Relaxed crystal structures

CrBe3 (Pm-3m), relaxed in r2SCAN:
{"group": "Pm-3m", "cell": {"a": 3.264}, "sites": [["Cr", "1a", 0, 0, 0], ["Be", "3c", 0, 0.5, 0.5]]}

FeBe3 (I4/mmm), relaxed in r2SCAN:
{"group": "I4/mmm", "cell": {"a": 3.201, "c": 13.206}, "sites": [["Fe", "4e", 0, 0, 0.119], ["Be", "4c", 0, 0.5, 0], ["Be", "4d", 0, 0.5, 0.25], ["Be", "4e", 0, 0, 0.3685]]}

FeBe3 (P3m1), relaxed in r2SCAN:
{"group": "P3m1", "cell": {"a": 4.171, "c": 6.763}, "sites": [["Be", "1b", "1/3", "2/3", 0.063], ["Fe", "1b", "1/3", "2/3", 0.4448], ["Fe", "1c", "2/3", "1/3", 0.5628], ["Fe", "1c", "2/3", "1/3", 0.9359], ["Be", "1a", 0, 0, -0.0007], ["Be", "1a", 0, 0, 0.4955], ["Be", "3d", 0.8296, 0.1704, 0.2483], ["Be", "3d", 0.1696, 0.8304, 0.7521]]}
